Relaxed surfaces of GeS (Pnma)

Miller indices refer to the conventional cell with roughly a = 4.4 Å, b = 3.6 Å, c = 10.9 Å. A slab's termination, or an adsorbate's site, needn't be the most stable one. Unless it was free, the lattice is the bulk crystal's, which may come from another functional.

A (001) slab (4 Ge and 4 S atoms), relaxed in r2SCAN+D4:
8
Lattice="3.6326 0 0 0 4.3114 0 0 0 22.1252" pbc="T T F"
Ge 0.908 2.681 7
S 2.724 1.09 7.421
S 0.908 3.21 9.358
Ge 2.724 1.641 9.79
Ge 2.724 3.797 12.335
S 0.908 1.055 12.768
S 2.724 3.246 14.704
Ge 0.908 0.526 15.125

A (101) slab (12 Ge and 12 S atoms), relaxed in r2SCAN+D4:
24
Lattice="3.6326 0 0 0 11.5529 0 0 0 24.5919" pbc="T T F"
S 2.724 4.684 6.988
Ge 2.724 11.142 7.369
S 2.724 8.657 7.547
Ge 0.908 5.649 8.268
Ge 2.724 2.7 8.412
S 0.908 11.2 8.965
Ge 0.908 8.69 9.141
S 0.908 3.655 9.687
S 2.724 6.206 10.932
Ge 2.724 1.124 11.32
S 2.724 10.264 11.674
Ge 0.908 7.285 12.111
Ge 2.724 4.268 12.481
S 0.908 1.289 12.918
Ge 0.908 10.429 13.272
S 0.908 5.347 13.66
S 2.724 7.897 14.905
Ge 2.724 2.863 15.451
S 2.724 0.352 15.627
Ge 0.908 8.853 16.18
Ge 2.724 5.904 16.324
S 0.908 2.896 17.045
Ge 0.908 0.411 17.223
S 0.908 6.869 17.604

A (102) slab (16 Ge and 16 S atoms), relaxed in r2SCAN+D4 with the first 16 atoms held:
32
Lattice="3.6326 0 0 0 13.7562 0 0 0 28.3431" pbc="T T F"
S 2.724 1.293 11.328
S 0.908 8.161 11.315
S 0.908 4.112 11.806
S 2.724 11 11.819
Ge 0.908 12.338 12.708
Ge 0.908 1.875 12.825
Ge 2.724 6.232 13.668
Ge 2.724 9.526 13.785
S 2.724 3.996 14.688
S 0.908 10.863 14.675
S 0.908 6.814 15.165
S 2.724 13.703 15.178
Ge 0.908 1.284 16.068
Ge 0.908 4.578 16.185
Ge 2.724 8.934 17.028
Ge 2.724 12.228 17.145
Ge 2.724 0.721 6.904
S 2.724 12.249 7.87
S 0.908 1.366 8.375
S 2.724 8.395 8.443
Ge 0.908 9.678 9.407
Ge 0.908 12.828 9.379
Ge 2.724 3.53 10.29
Ge 2.724 6.882 10.356
S 2.724 6.639 17.967
S 0.908 13.554 18.056
S 2.724 2.684 18.518
S 0.908 9.471 18.535
Ge 0.908 4.032 19.367
Ge 0.908 7.158 19.478
Ge 2.724 1.343 20.576
S 0.908 2.739 21.413

A (103) slab (16 Ge and 16 S atoms), relaxed in r2SCAN+D4:
32
Lattice="3.6326 0 0 0 16.798 0 0 0 24.978" pbc="T T F"
S 2.724 1.219 6.996
Ge 2.724 10.61 6.952
Ge 0.908 2.764 7.463
S 2.724 8.596 8.319
S 0.908 11.52 8.27
Ge 2.724 0.446 9.328
S 2.724 4.951 9.65
Ge 0.908 9.446 9.695
Ge 2.724 14.053 9.712
S 0.908 1.974 9.797
Ge 0.908 6.394 10.358
S 0.908 14.896 11.097
S 2.724 12.035 11.175
Ge 2.724 3.824 11.825
Ge 2.724 0.565 12.475
S 0.908 5.298 12.506
S 2.724 8.18 12.472
Ge 0.908 12.913 12.503
Ge 0.908 9.654 13.153
S 0.908 1.444 13.803
S 2.724 15.381 13.881
Ge 2.724 7.084 14.619
S 2.724 11.504 15.181
Ge 2.724 4.033 15.283
S 0.908 8.527 15.328
Ge 0.908 16.223 15.266
Ge 0.908 13.032 15.65
S 2.724 1.958 16.708
S 0.908 4.882 16.659
Ge 2.724 10.714 17.515
Ge 0.908 2.868 18.026
S 0.908 12.259 17.982
